Relaxed structures from a DFT study of the reaction Si-O + NH3 → Si-NH2 + H-O of one molecule with one Si-O bond in amorphous SiO2 with one OH group to six Si (modelled as Si36O75H6)

They can include metastable forms, forms that only their symmetry keeps from distorting, and reference structures, such as a clean host or a free molecule. Many lattices were held, and may come from another functional. Learned potentials proposed many of the starting structures, and made any amorphous part.

A cell of the film with the gas or its products, at a minimum along the reaction's path (9 H, 1 N, 75 O and 36 Si atoms), relaxed in r2SCAN+rVV10:
121
Lattice="12.1212 -0.1404 -0.359 -0.1419 11.7578 -0.3131 -0.3611 -0.3112 11.8695" pbc="T T T"
O 0.318 11.699 -0.253
O 7.992 0.812 -0.156
O 9.303 9.46 -0.196
Si 1.97 0.494 0.234
Si 7.65 4.217 0.246
O 10.527 1.272 0.36
O 7.979 5.751 0.6
O 8.827 3.198 0.664
Si 9.015 1.593 0.829
O 1.796 2.007 0.765
Si 2.261 3.543 0.792
O 6.307 3.675 0.945
O 2.587 11.272 0.968
O 3.485 7.612 1.181
Si 9.799 9.141 1.309
O 11.416 9.16 1.339
O 3.758 3.519 1.373
O 1.321 4.509 1.687
O 9.416 7.633 1.753
Si 5.13 4.116 1.939
Si 8.068 6.752 1.876
O 6.881 7.869 1.891
O 5.062 5.718 1.98
O 8.828 1.091 2.343
O 0.492 6.981 2.306
O 9.163 10.241 2.287
Si 4.011 6.837 2.494
Si 2.177 10.861 2.497
Si 0.281 8.531 2.72
O 1.687 9.324 2.659
Si 1.266 5.659 2.828
O 5.837 10.155 2.77
Si 6.187 8.627 3.143
O 1.091 0.081 3.194
O 8.066 5.769 3.161
O 2.774 6.112 3.243
Si 9.281 -0.091 3.379
O 5.43 3.552 3.405
O 4.798 7.842 3.482
O 3.427 11.032 3.478
O 5.565 0.946 3.651
Si 5.019 11.184 3.725
O 11.731 8.461 3.835
O 10.802 0.241 3.868
O 0.371 2.45 4.08
O 0.486 5.076 4.112
H 7.951 6.072 4.07
Si 0.21 0.856 4.285
O 3.321 2.296 4.285
Si 4.949 2.299 4.28
O 8.145 11.509 4.299
O 7.184 8.565 4.411
H 2.878 1.821 5.002
Si 0.278 3.764 5.014
O 10.91 3.589 5.324
Si 11.214 8.612 5.344
O 5.222 10.857 5.299
H 8.222 0.384 5.431
O 9.62 8.912 5.416
H 6.121 10.709 5.626
Si 8.075 8.561 5.739
O 0.842 0.53 5.752
O 5.511 2.501 5.784
O 11.528 7.241 6.146
O 1.378 3.793 6.205
O 7.982 7.026 6.286
O -0.092 9.944 6.417
H 7.876 2.188 6.591
N 7.982 1.187 6.746
O 4.718 4.908 6.696
Si 10.453 3.936 6.831
O 8.988 4.631 6.845
O 7.424 9.583 6.842
Si 0.397 11.429 6.772
Si 4.883 3.33 7.016
H 5.329 5.531 7.113
H 7.12 0.89 7.198
H 8.728 1.064 7.427
O 3.42 2.686 7.361
O 11.571 4.946 7.443
Si 8.516 6.069 7.479
O 11.479 0.241 7.59
Si 1.983 3.398 7.645
Si 11.383 6.542 7.595
O 1.759 11.462 7.649
O 10.439 2.63 7.783
O 9.853 6.737 8.126
O 5.924 3.109 8.236
Si 11.608 1.663 8.359
O 0.948 2.412 8.407
O 7.286 5.891 8.5
Si 7.231 9.686 8.459
O 2.299 4.617 8.673
O 3.584 10.149 8.945
O 7.095 11.25 8.938
O 0.345 7.238 8.99
O 5.885 8.935 8.977
O 8.528 8.966 9.105
Si 2.139 10.835 9.085
H 7.327 5.257 9.238
O 0.968 9.763 9.381
Si 5.704 3.031 9.828
O 11.38 1.439 9.937
Si 4.717 9.552 9.932
O 9.89 10.948 9.946
Si 0.393 8.435 10.077
O 5.708 1.474 10.246
O 4.324 3.766 10.208
Si 2.915 4.573 10.17
O 10.991 8.539 10.178
Si 9.616 9.377 10.226
O 6.977 3.817 10.504
O 2.323 0.138 10.638
Si 6.537 0.134 10.601
O 3.16 6.07 10.691
O 5.373 10.751 10.817
O 4.043 8.481 10.91
Si 10.946 0.292 10.998
O 1.883 3.811 11.15
O 1.411 7.998 11.252
Si 2.929 7.46 11.47

A cell of the film after the reaction (9 H, 1 N, 75 O and 36 Si atoms), relaxed in r2SCAN+rVV10:
121
Lattice="12.1212 -0.1404 -0.359 -0.1419 11.7578 -0.3131 -0.3611 -0.3112 11.8695" pbc="T T T"
Si 3.07 7.831 -0.287
O 3.983 9.172 -0.267
Si 1.797 0.814 -0.051
O 10.215 1.475 -0.051
O 9.508 10.072 -0.092
O 0.291 0.217 0.041
O 7.61 1.088 0.087
O 1.662 2.362 0.333
Si 7.498 4.392 0.359
Si 2.115 3.875 0.582
Si 8.885 1.793 0.784
O 8.7 3.401 0.762
O 2.719 -0.06 0.939
O 6.12 3.779 0.921
O 7.746 5.873 0.898
O 3.336 7.003 1.063
O 3.55 3.768 1.294
O 9.217 7.949 1.385
Si 9.81 9.432 1.368
O 1.087 4.662 1.542
O 11.396 9.367 1.645
Si 4.96 4.004 2
O 1.86 9.506 1.998
Si 8.257 6.86 2.076
Si 2.324 11.06 2.092
O 0.459 7.157 2.169
O 9.026 1.265 2.295
O 9.11 10.407 2.444
O 5.005 5.527 2.543
Si 3.835 6.647 2.558
Si 0.559 8.724 2.572
Si 1.057 5.759 2.728
O 6.998 7.684 2.679
O 3.718 11.121 2.869
O 1.292 0.186 3.077
O 5.225 2.96 3.171
O 9.004 5.991 3.206
O 2.546 6.047 3.318
O 4.437 7.939 3.293
Si 9.451 0.137 3.376
O 6.031 9.999 3.5
Si 5.948 8.389 3.647
O 11.006 0.294 3.778
H 9.641 6.494 3.751
O 0.196 5.162 3.95
Si 4.876 11.034 3.966
O 0.487 2.524 4.052
Si 0.418 0.916 4.203
O 0.72 8.785 4.188
O 5.795 0.71 4.373
Si 4.99 2.125 4.507
O 10.379 8.066 4.46
H 7.624 0.525 4.623
O 3.398 1.862 4.638
O 8.56 0.265 4.72
Si 0.226 3.869 4.913
H 9.581 8.499 4.936
Si 11.826 8.465 5.067
O 10.876 3.632 5.241
O 6.191 8.051 5.212
H 8.328 10.157 5.331
O 4.179 10.645 5.375
H 3.032 1.489 5.452
O 1.028 0.477 5.648
O 5.618 2.894 5.772
N 8.542 9.293 5.848
O 11.772 9.872 5.883
O 1.383 4.03 6.047
H 4.682 10.375 6.154
Si 7.171 8.426 6.429
H 5.415 5.846 6.464
O 0.215 7.458 6.458
H 9.2 9.556 6.585
Si 0.404 11.385 6.625
Si 10.426 4.045 6.736
O 4.676 5.253 6.653
O 9.018 4.837 6.821
Si 4.927 3.692 6.99
O 7.528 7.004 7.106
O 3.466 3.013 7.292
O 11.581 5.047 7.315
O 11.593 0.355 7.419
Si 11.642 6.658 7.401
Si 1.977 3.651 7.503
O 10.09 7.158 7.512
O 6.395 9.366 7.515
O 1.739 11.133 7.513
O 10.434 2.721 7.651
Si 8.785 6.194 7.716
Si 11.649 1.788 8.168
O 0.978 2.591 8.222
O 5.925 3.497 8.254
O 2.234 4.896 8.513
O 0.317 7.208 9.087
Si 6.805 9.703 9.052
Si 1.98 10.766 9.062
O 3.432 10.081 9.25
O 8.624 5.862 9.275
O 8.28 9.089 9.343
O 6.732 11.313 9.315
O 0.813 9.751 9.518
H 7.995 5.209 9.627
O 9.936 11.023 9.636
O 11.397 1.558 9.739
Si 5.627 3.366 9.832
Si 2.873 4.999 9.995
O 5.712 9.012 10.028
O 4.253 4.153 10.145
O 5.533 1.799 10.238
Si 0.224 8.398 10.166
O 10.797 8.526 10.181
Si 9.558 9.561 10.231
O 2.022 0.332 10.311
O 3.143 6.559 10.345
Si 4.386 9.796 10.54
O 6.893 4.075 10.604
Si 6.167 0.431 10.823
Si 10.816 0.455 10.761
O 1.83 4.367 11.056
O 4.869 11.23 11.144
O 1.144 7.933 11.413

A cell of the film after the gas was taken out (6 H, 75 O and 36 Si atoms), relaxed in r2SCAN+rVV10:
117
Lattice="12.1212 -0.1404 -0.359 -0.1419 11.7578 -0.3131 -0.3611 -0.3112 11.8695" pbc="T T T"
O 8.009 0.874 -0.114
O 9.357 9.708 -0.112
O 0.474 0.071 0.104
Si 7.638 4.401 0.149
Si 2.003 0.574 0.218
O 10.538 1.486 0.23
O 8.014 5.926 0.52
O 8.752 3.334 0.617
O 1.904 2.101 0.72
Si 2.26 3.667 0.739
Si 9.041 1.744 0.774
O 6.226 3.997 0.778
O 2.594 11.331 0.957
O 3.636 7.33 1.187
O 3.732 3.763 1.348
Si 9.775 9.328 1.397
O 11.388 9.313 1.483
O 1.267 4.584 1.629
O 9.343 7.821 1.777
Si 8.057 6.855 1.86
Si 5.165 4.079 1.964
O 6.784 7.879 1.965
O 0.451 7.062 2.228
O 8.961 1.275 2.312
O 9.118 10.411 2.389
Si 2.142 10.922 2.468
O 5.112 5.566 2.58
O 1.69 9.371 2.648
Si 4.013 6.755 2.655
Si 1.181 5.724 2.779
Si 0.273 8.584 2.753
O 5.618 2.972 3.026
O 5.796 10.189 3.006
O 8.155 5.801 3.082
O 1.062 0.148 3.153
O 2.657 6.165 3.31
Si 6.145 8.63 3.256
Si 9.335 0.122 3.399
O 3.364 11.131 3.476
O 4.715 7.896 3.571
O 10.848 0.317 3.941
O 11.796 8.389 3.898
O 0.338 5.132 4.018
H 8.025 6.045 4.007
Si 4.863 11.049 4.026
O 0.418 2.502 4.132
O 3.419 2.297 4.24
Si 0.265 0.906 4.32
O 5.651 0.777 4.405
Si 5.038 2.283 4.351
O 7.201 8.548 4.467
H 7.462 0.517 4.605
O 8.374 0.19 4.681
Si 0.225 3.859 4.988
H 2.919 2.228 5.065
O 10.879 3.659 5.321
Si 11.238 8.598 5.391
O 9.648 8.933 5.417
O 4.895 10.451 5.529
O 5.571 3.089 5.631
O 0.943 0.502 5.743
Si 8.111 8.55 5.79
H 4.217 9.839 5.835
O 1.371 3.977 6.131
O 8.065 6.991 6.261
O 11.521 7.259 6.255
O -0.03 9.931 6.412
Si 10.428 3.931 6.849
Si 0.482 11.406 6.767
O 8.966 4.612 6.919
O 7.496 9.502 6.947
Si 4.944 3.606 7.017
O 4.803 5.215 7.07
O 3.463 2.911 7.185
O 11.542 4.939 7.494
H 5.529 5.7 7.501
Si 8.513 6.065 7.505
O 11.584 0.226 7.586
Si 1.994 3.523 7.551
O 1.844 11.373 7.65
O 10.465 2.586 7.73
Si 11.362 6.533 7.692
O 5.951 3.09 8.173
O 9.828 6.722 8.211
Si 11.68 1.68 8.285
O 1.004 2.446 8.251
O 7.235 5.954 8.482
Si 7.295 9.692 8.542
O 2.268 4.7 8.627
O 3.617 10.081 9.025
O 7.145 11.262 8.994
O 0.305 7.211 9.121
O 5.953 8.947 9.106
Si 2.178 10.791 9.12
H 7.253 5.333 9.237
O 8.595 8.999 9.225
O 1.009 9.727 9.453
Si 5.733 3.075 9.764
O 11.525 1.506 9.878
O 9.981 11.027 9.917
Si 4.773 9.568 10.039
O 4.313 3.769 10.097
Si 2.942 4.639 10.095
Si 0.433 8.419 10.192
O 5.777 1.546 10.261
O 11.052 8.6 10.337
Si 9.691 9.479 10.302
O 6.98 3.949 10.407
O 2.344 0.152 10.621
Si 6.577 0.187 10.617
O 3.269 6.137 10.576
Si 10.997 0.413 10.949
O 5.385 10.835 10.86
O 1.889 3.936 11.1
O 4.121 8.53 11.082
O 1.497 7.97 11.336
Si 3.027 7.423 11.519

A cell of the film with the gas or its products, at a minimum along the reaction's path (9 H, 1 N, 75 O and 36 Si atoms), relaxed in r2SCAN+rVV10:
121
Lattice="11.6697 0.0801 -0.1627 0.0801 11.7104 -0.3259 -0.1618 -0.3244 12.2447" pbc="T T T"
O 8.011 7.09 -0.106
Si 2.086 4.323 0.054
O 1.433 8.524 0.06
Si 1.786 1.313 0.284
Si 5.426 2.723 0.429
O 4.975 1.156 0.613
O 0.241 1.469 0.637
O 9.606 2.718 0.634
O 6.992 2.847 0.766
Si 10.384 1.302 0.863
O 4.626 3.646 1.459
Si 8.246 7.163 1.482
O 2.212 4.669 1.636
O 2.571 0.901 1.652
Si 1.253 8.624 1.677
O 9.659 6.432 1.846
O 4.437 10.705 1.788
Si 4.131 0.566 1.901
O 0.308 9.918 1.906
O 8.365 8.657 2.139
O 6.966 6.413 2.169
O 0.582 7.22 2.187
O 10.287 0.847 2.41
Si 3.647 4.538 2.38
O 2.684 8.818 2.41
O 4.324 5.975 2.561
O 5.277 8.39 2.627
Si 10.905 6.865 2.809
Si 4.105 9.481 2.805
H 0.131 10.265 2.789
Si 5.616 6.846 2.952
O 4.691 1.401 3.151
Si 8.993 8.848 3.639
O 10.475 8.19 3.654
O 10.852 3.013 3.797
O 3.476 3.754 3.774
O 11.145 5.608 3.789
Si 10.575 1.422 3.897
O 9.081 10.371 4.102
Si 3.951 2.293 4.272
O 4.113 9.992 4.342
O 5.863 6.637 4.541
Si 10.565 4.364 4.625
O 0.202 0.588 4.691
O 2.667 1.46 4.71
O 8.131 7.969 4.672
O 9.285 1.19 4.841
O 6.852 0.022 4.875
O 8.973 4.459 5.014
Si 8.476 11.612 4.955
H 6.261 0.735 5.154
O 5.101 2.468 5.377
Si 6.973 7.282 5.526
Si 1.535 0.758 5.604
O 2.144 10.988 5.716
Si 3.682 10.464 5.825
O 11.358 4.316 6.039
Si 8.174 4.638 6.429
O 6.31 8.428 6.433
O 7.552 6.122 6.48
O 8.666 11.37 6.556
O 4.53 -0.023 6.7
O 7.01 3.556 6.708
Si 5.42 3.241 6.753
O 4.556 4.612 6.786
O 1.398 1.731 6.892
O 3.875 9.266 6.92
O 10.952 0.657 7.338
Si 10.88 4.381 7.581
O 9.259 4.51 7.637
Si 5.161 8.474 7.552
O 10.47 9.797 7.629
Si 9.929 11.332 7.564
O 2.388 5.759 7.85
O 0.806 7.94 7.83
O 5.005 2.231 7.949
Si 3.99 5.55 7.973
O 4.665 7.007 7.969
Si 4.708 0.652 8.183
Si 0.387 1.571 8.161
O 11.494 5.671 8.304
O 11.366 3.075 8.377
Si 1.142 6.515 8.537
O 1.168 10.481 8.503
Si 0.152 9.249 8.554
O 6.007 0.05 8.943
O 5.789 9.171 8.862
O 3.431 0.265 9.072
H 8.299 5.778 9.119
H 3.066 9.03 9.22
O 4.371 4.745 9.303
O 9.598 0.155 9.392
O 1.116 1.106 9.494
Si 2.136 11.419 9.466
O 7.489 6.007 9.594
Si 6.265 10.508 9.635
O 11.516 8.947 9.954
N 2.972 9.695 9.985
O 1.432 6.817 10.108
O 7.785 10.559 10.172
H 3.891 9.857 10.431
Si 8.708 0.096 10.725
H 2.395 9.27 10.713
O 7.971 1.549 10.874
Si 4.537 4.484 10.866
O 5.319 10.536 10.942
H 0.089 3.905 11.041
Si 7.321 5.599 11.144
Si 0.381 7.65 11.058
O 4.959 2.928 11.167
O 1.946 -0.13 11.438
O 8.123 4.199 11.433
O 5.728 5.415 11.444
O 10.778 6.869 11.374
H 5.275 11.325 11.52
O 3.113 4.812 11.556
H 11 5.983 11.716
O 0.43 4.404 11.799
O 2.176 2.428 12.032
Si 8.104 2.699 12.027
O 9.569 -0.112 12.089

A cell of the film with the gas or its products, at a minimum along the reaction's path (9 H, 1 N, 75 O and 36 Si atoms), relaxed in r2SCAN+rVV10:
121
Lattice="11.6697 0.0801 -0.1627 0.0801 11.7104 -0.3259 -0.1618 -0.3244 12.2447" pbc="T T T"
O 9.552 11.744 -0.442
O 7.958 6.978 -0.256
N 4.412 8.139 -0.182
Si 1.97 4.467 0.044
O 1.508 8.651 0.082
Si 1.692 1.326 0.208
O 0.121 1.099 0.336
Si 5.352 2.639 0.382
O 9.587 2.596 0.489
O 6.947 2.728 0.574
O 4.859 1.104 0.652
Si 10.293 1.144 0.743
Si 8.244 7.131 1.323
O 4.613 3.615 1.423
O 2.41 0.861 1.586
O 2.236 4.835 1.59
O 9.656 6.375 1.653
Si 1.26 8.667 1.688
O 4.305 10.66 1.744
Si 3.967 0.519 1.9
O 8.432 8.645 1.916
O 0.514 7.261 2.05
O 0.312 9.943 1.998
O 6.978 6.455 2.093
O 10.299 0.856 2.327
Si 3.648 4.552 2.331
O 2.639 8.763 2.531
O 4.393 5.937 2.579
Si 10.878 6.8 2.656
O 5.288 8.406 2.75
Si 4.074 9.454 2.808
H 0.391 10.46 2.811
Si 5.655 6.851 2.942
O 4.382 1.29 3.235
Si 8.991 8.881 3.437
O 11.246 5.505 3.535
O 10.342 8.001 3.613
O 3.324 3.736 3.677
Si 10.688 1.354 3.807
O 11.039 2.93 3.803
O 9.259 10.413 3.821
Si 3.846 2.35 4.314
O 4.101 10.085 4.315
O 0.354 0.447 4.448
Si 10.714 4.344 4.502
O 5.965 6.585 4.519
O 7.92 8.322 4.493
O 9.119 4.466 4.848
O 7.026 0.019 4.881
O 9.483 1.115 4.86
Si 8.662 11.507 4.87
O 2.616 1.719 5.129
O 5.142 2.643 5.205
Si 7.018 7.406 5.434
H 6.317 0.102 5.533
Si 1.447 0.736 5.623
Si 3.714 10.503 5.817
O 2.176 11.042 5.784
O 11.489 4.468 5.926
Si 8.325 4.792 6.233
O 7.891 6.34 6.264
O 8.894 11.073 6.423
O 7.074 3.824 6.476
O 6.292 8.394 6.458
Si 5.53 3.391 6.565
O 4.59 0.028 6.66
O 4.545 4.672 6.711
O 0.718 1.498 6.832
O 3.909 9.295 6.88
O 9.357 4.619 7.481
Si 10.979 4.656 7.45
Si 5.131 8.459 7.564
O 11.158 10.401 7.586
Si 9.842 11.344 7.702
O 5.336 2.317 7.763
O 2.368 5.794 7.841
O 1.089 8.19 7.802
Si 3.966 5.544 7.94
O 10.19 1.201 8.02
O 4.643 6.994 7.995
Si 4.782 0.841 8.079
O 11.472 6.039 8.087
Si -0.012 1.783 8.232
O 11.54 3.447 8.363
Si 1.212 6.72 8.482
Si 0.65 9.554 8.569
O 1.954 10.5 8.688
O 3.381 0.921 8.89
O 5.759 9.147 8.873
O 5.859 0.047 8.974
H 8.231 5.733 8.983
O 9.131 11.05 9.111
O 4.316 4.635 9.217
O 0.837 1.178 9.446
O 7.4 5.867 9.46
Si 2.139 0.236 9.664
Si 5.848 10.517 9.705
O 1.428 6.947 10.076
O 0.136 9.197 10.072
O 4.498 10.558 10.58
O 8.021 1.457 10.688
O 7.136 10.657 10.67
Si 8.376 -0.14 10.806
Si 4.458 4.357 10.779
H -0.009 4.377 11.023
Si 7.282 5.46 11.015
Si 0.488 7.917 11.018
O 4.781 2.787 11.119
O 10.75 7.305 11.249
O 2.211 0.14 11.272
O 8.13 4.092 11.296
H 4.46 11.247 11.264
O 3.048 4.77 11.449
O 5.707 5.217 11.352
H 10.83 6.478 11.75
H 3.603 7.114 11.707
H 5.162 7.602 11.66
H 3.964 8.706 11.66
O 0.364 4.729 11.843
Si 8.091 2.585 11.867
O 1.841 2.543 12.109

A cell of the film with the gas or its products, at a minimum along the reaction's path (9 H, 1 N, 75 O and 36 Si atoms), relaxed in r2SCAN+rVV10:
121
Lattice="11.6697 0.0801 -0.1627 0.0801 11.7104 -0.3259 -0.1618 -0.3244 12.2447" pbc="T T T"
H 10.834 6.711 -0.258
O 0.619 5.176 -0.082
O 8.133 6.927 0.05
O 2.137 3.045 0.054
O 1.367 8.523 0.053
Si 2.094 4.631 0.297
Si 1.847 1.505 0.387
O 9.698 2.712 0.425
O 0.282 1.243 0.517
Si 5.482 2.818 0.493
O 5.024 1.266 0.727
O 7.076 2.909 0.68
Si 10.4 1.272 0.753
O 4.755 3.752 1.576
Si 8.419 7.074 1.619
Si 1.332 8.648 1.686
O 4.47 10.767 1.75
O 2.597 1.032 1.753
O 2.373 4.93 1.857
Si 4.158 0.637 1.969
O 9.84 6.347 1.985
O 0.425 9.953 1.991
O 8.579 8.604 2.165
O 10.281 0.984 2.344
O 0.671 7.272 2.275
O 2.815 8.816 2.333
O 7.155 6.418 2.41
Si 3.812 4.651 2.536
O 5.434 8.444 2.579
Si 4.226 9.506 2.744
O 4.536 6.039 2.8
H 0.452 10.421 2.837
Si 11.068 6.831 2.965
Si 5.801 6.961 3.117
O 4.681 1.381 3.287
Si 9.161 8.915 3.658
Si 10.697 1.447 3.84
O 10.552 8.106 3.834
O 11.026 3.033 3.861
O 3.58 3.813 3.88
O 9.353 10.479 3.918
O 11.407 5.604 3.964
O 4.284 10.022 4.282
Si 4.038 2.36 4.392
O 0.367 0.54 4.461
O 7.057 0.117 4.572
O 6.004 6.906 4.725
Si 10.782 4.348 4.768
O 8.151 8.372 4.781
Si 8.618 11.614 4.823
H 6.462 0.824 4.858
O 9.503 1.2 4.916
O 2.727 1.663 4.964
O 9.188 4.531 5.097
O 5.286 2.552 5.387
Si 1.578 0.71 5.537
O 2.279 10.969 5.571
Si 7.153 7.524 5.69
Si 3.822 10.493 5.755
O 11.493 4.161 6.226
O 8.544 11.158 6.392
Si 8.379 4.819 6.487
O 7.91 6.354 6.495
O 4.587 0.055 6.669
O 7.107 3.855 6.681
Si 5.582 3.354 6.755
O 6.481 8.506 6.76
O 3.998 9.303 6.84
O 1.11 1.46 6.883
O 4.526 4.577 6.859
O 10.903 -0.104 7.327
O 0.953 9.211 7.43
Si 9.661 10.846 7.522
Si 10.887 3.938 7.725
O 9.393 4.572 7.737
Si 5.141 8.475 7.653
O 9.996 9.256 7.652
O 5.378 2.268 7.934
O 2.31 5.733 7.874
O 4.603 6.989 7.909
O 11.505 7.019 7.858
Si 3.915 5.546 8.004
H 1.744 9.518 7.954
Si 4.842 0.757 8.125
Si 0.093 1.041 8.058
Si 11.434 8.637 8.112
O 10.805 2.393 8.178
Si 0.962 5.992 8.726
O 5.958 -0.081 8.934
O 3.474 0.777 8.991
O 0.199 4.573 8.969
O 9.343 11.459 8.981
O 5.555 9.101 9.081
H 8.386 6.307 9.271
O 0.886 0.609 9.386
O 4.282 4.799 9.38
N 2.491 10.059 9.369
O 7.514 6.228 9.679
H 3.347 9.686 9.777
Si 6.006 10.491 9.773
Si 2.332 0.046 9.872
O -0.057 8.796 9.912
H 1.716 9.656 9.898
O 1.329 6.653 10.162
O 7.456 10.56 10.49
Si 8.54 -0.024 10.729
O 7.965 1.51 10.763
Si 4.517 4.567 10.94
O 4.847 10.715 10.859
Si 0.354 7.659 11.025
O 8.15 4.171 11.243
Si 7.375 5.612 11.162
O 4.877 2.998 11.256
H 0.126 4.581 11.291
O 10.615 7.071 11.302
O 2.387 0.373 11.446
O 5.783 5.437 11.455
O 3.153 4.972 11.705
H 4.843 -0.251 11.81
Si 8.153 2.688 11.877
O 9.511 -0.154 12.035

A cell of the film after the reaction (9 H, 1 N, 75 O and 36 Si atoms), relaxed in r2SCAN+rVV10:
121
Lattice="11.6697 0.0801 -0.1627 0.0801 11.7104 -0.3259 -0.1618 -0.3244 12.2447" pbc="T T T"
H 10.925 6.739 -0.313
O 0.618 5.121 -0.119
O 2.154 2.987 -0.023
O 8.139 6.948 0.015
O 1.424 8.555 0.034
Si 2.091 4.569 0.264
Si 1.846 1.458 0.369
O 9.7 2.711 0.43
O 0.277 1.236 0.53
Si 5.487 2.794 0.492
O 5.024 1.242 0.715
O 7.08 2.888 0.697
Si 10.395 1.268 0.755
O 4.753 3.722 1.578
Si 8.387 7.095 1.591
Si 1.31 8.662 1.662
O 2.596 1.043 1.756
O 2.348 4.839 1.837
O 4.448 10.763 1.76
O 0.372 9.954 1.941
Si 4.154 0.635 1.964
O 9.794 6.355 1.99
O 8.557 8.623 2.142
O 0.638 7.275 2.224
O 7.095 6.454 2.347
O 10.275 0.985 2.35
O 2.758 8.85 2.383
Si 3.791 4.61 2.528
O 5.363 8.456 2.676
O 4.488 6.02 2.777
Si 4.17 9.539 2.788
H 0.394 10.434 2.779
Si 11.045 6.842 2.937
Si 5.752 6.945 3.111
O 4.701 1.383 3.272
Si 9.139 8.914 3.639
Si 10.693 1.452 3.842
O 10.549 8.131 3.803
O 11.039 3.034 3.872
O 3.573 3.782 3.887
O 11.393 5.619 3.943
O 9.311 10.476 3.934
O 4.193 10.138 4.3
Si 4.045 2.331 4.392
O 0.356 0.529 4.47
O 7.033 0.146 4.623
O 6.004 6.823 4.709
O 8.139 8.32 4.743
Si 10.785 4.362 4.761
Si 8.604 11.627 4.838
H 6.47 0.889 4.885
O 9.502 1.202 4.921
O 2.753 1.58 4.954
O 9.191 4.532 5.09
O 5.28 2.51 5.405
Si 1.558 0.711 5.551
Si 7.138 7.486 5.662
O 2.188 10.948 5.685
Si 3.774 10.503 5.817
O 11.495 4.189 6.223
O 8.56 11.185 6.412
Si 8.379 4.81 6.479
O 7.9 6.341 6.498
O 7.12 3.828 6.658
O 6.463 8.491 6.703
H 0.93 9.876 6.745
O 4.477 0.063 6.794
Si 5.596 3.328 6.762
O 3.992 9.241 6.795
O 1.088 1.497 6.873
O 4.543 4.554 6.856
O 11.03 11.575 7.015
O 0.954 9.1 7.32
Si 9.667 10.861 7.542
Si 5.149 8.457 7.637
Si 10.887 3.952 7.72
O 9.394 4.584 7.733
O 9.993 9.268 7.657
O 2.323 5.702 7.862
O 4.615 6.968 7.901
O 11.538 7.016 7.859
O 5.418 2.263 7.957
Si 3.931 5.525 7.999
Si 0.091 1.064 8.067
Si 11.426 8.628 8.091
Si 4.759 0.811 8.231
O 10.78 2.401 8.158
H 2.261 9.615 8.519
Si 0.99 5.982 8.728
O 0.202 4.573 8.972
O 5.627 9.065 9.046
O 9.361 11.487 8.99
O 5.816 -0.058 9.076
O 3.396 1.018 9.078
H 8.369 6.253 9.237
N 2.727 10.151 9.24
O 0.874 0.624 9.389
O 4.292 4.784 9.38
O 7.501 6.191 9.655
Si 5.964 10.434 9.825
Si 2.33 0.054 9.867
O 0.01 8.825 9.852
H 3.057 9.602 10.024
O 1.382 6.666 10.145
O 7.455 10.558 10.467
Si 8.526 -0.021 10.733
O 7.962 1.515 10.766
Si 4.524 4.552 10.94
Si 0.426 7.715 10.984
O 4.888 10.504 11.012
H 0.129 4.539 11.25
Si 7.369 5.609 11.153
O 4.903 2.99 11.257
O 8.143 4.17 11.263
O 10.688 7.121 11.272
O 2.356 0.246 11.468
O 5.779 5.44 11.458
H 4.975 11.264 11.612
O 3.154 4.941 11.705
Si 8.151 2.685 11.887
O 9.495 -0.154 12.044

A cell of the film after the gas was taken out (6 H, 75 O and 36 Si atoms), relaxed in r2SCAN+rVV10:
117
Lattice="11.6697 0.0801 -0.1627 0.0801 11.7104 -0.3259 -0.1618 -0.3244 12.2447" pbc="T T T"
O 9.564 11.709 -0.418
O 8.004 6.936 -0.198
O 2.029 2.825 -0.099
O 1.637 8.541 0.113
Si 1.99 4.415 0.164
Si 1.704 1.288 0.26
O 0.132 1.075 0.379
Si 5.362 2.601 0.445
O 9.592 2.562 0.506
O 6.957 2.668 0.642
O 4.855 1.068 0.703
Si 10.298 1.111 0.767
Si 8.279 7.095 1.379
O 4.643 3.547 1.526
O 2.412 0.847 1.653
O 2.249 4.702 1.734
O 9.692 6.351 1.723
Si 1.317 8.615 1.704
O 4.297 10.638 1.808
O 0.373 9.91 1.942
Si 3.969 0.498 1.956
O 8.449 8.613 1.967
O 0.562 7.222 2.093
O 7.015 6.412 2.155
O 10.309 0.819 2.355
Si 3.692 4.491 2.433
O 4.415 5.904 2.589
O 5.285 8.363 2.627
O 2.669 8.731 2.595
Si 10.919 6.792 2.71
H 0.42 10.429 2.756
Si 4.101 9.429 2.872
Si 5.67 6.829 2.958
O 4.392 1.249 3.305
Si 9.018 8.857 3.482
O 11.269 5.511 3.614
O 10.403 8.028 3.634
Si 10.733 1.339 3.82
O 11.065 2.92 3.778
O 3.458 3.728 3.831
O 9.235 10.394 3.869
Si 3.892 2.291 4.42
O 4.201 9.989 4.393
O 0.403 0.439 4.455
Si 10.736 4.308 4.527
O 7.981 8.239 4.538
O 5.917 6.644 4.551
O 7.061 0.059 4.886
O 9.554 1.109 4.905
O 9.14 4.411 4.883
Si 8.691 11.527 4.897
H 6.53 0.833 5.115
O 2.638 1.693 5.219
O 5.216 2.479 5.322
Si 7.029 7.375 5.477
Si 1.476 0.669 5.664
O 2.204 10.95 5.747
Si 3.751 10.437 5.881
O 11.516 4.378 5.95
Si 8.344 4.721 6.271
O 7.839 6.244 6.283
O 8.911 11.07 6.444
O 7.128 3.709 6.536
O 6.361 8.382 6.519
Si 5.585 3.279 6.675
O 4.534 -0.012 6.775
O 4.59 4.55 6.794
O 0.729 1.366 6.901
O 3.946 9.221 6.939
O 9.391 4.589 7.509
Si 11.014 4.6 7.472
Si 5.184 8.398 7.614
O 11.137 10.348 7.669
O 2.411 5.78 7.804
O 1.1 8.163 7.827
Si 9.827 11.304 7.753
O 5.395 2.231 7.888
Si 3.995 5.484 7.977
O 4.725 6.907 7.986
O 10.189 1.159 8.098
O 11.517 5.989 8.083
Si 4.78 0.768 8.187
Si -0.003 1.719 8.289
O 11.569 3.39 8.382
Si 1.25 6.681 8.478
Si 0.667 9.517 8.615
O 1.957 10.491 8.698
O 5.796 9.05 8.945
O 3.387 0.917 9.005
O 5.82 -0.053 9.094
H 8.244 5.729 9.051
O 9.075 11.003 9.14
O 4.255 4.625 9.309
O 0.83 1.141 9.529
O 7.402 5.844 9.513
Si 2.137 0.204 9.731
Si 5.833 10.403 9.811
O 1.487 6.876 10.072
O 0.219 9.144 10.135
O 7.992 1.407 10.734
O 4.479 10.36 10.674
O 7.129 10.592 10.764
Si 8.35 -0.191 10.852
Si 4.445 4.375 10.874
Si 7.273 5.446 11.071
Si 0.589 7.845 11.051
O 4.795 2.805 11.203
H -0.038 4.284 11.216
O 2.217 0.074 11.339
O 8.085 4.049 11.339
O 10.848 7.252 11.308
O 5.693 5.258 11.412
H 4.375 11.043 11.351
O 3.059 4.767 11.602
H 10.933 6.427 11.813
Si 8.078 2.541 11.905
O 0.374 4.681 11.995
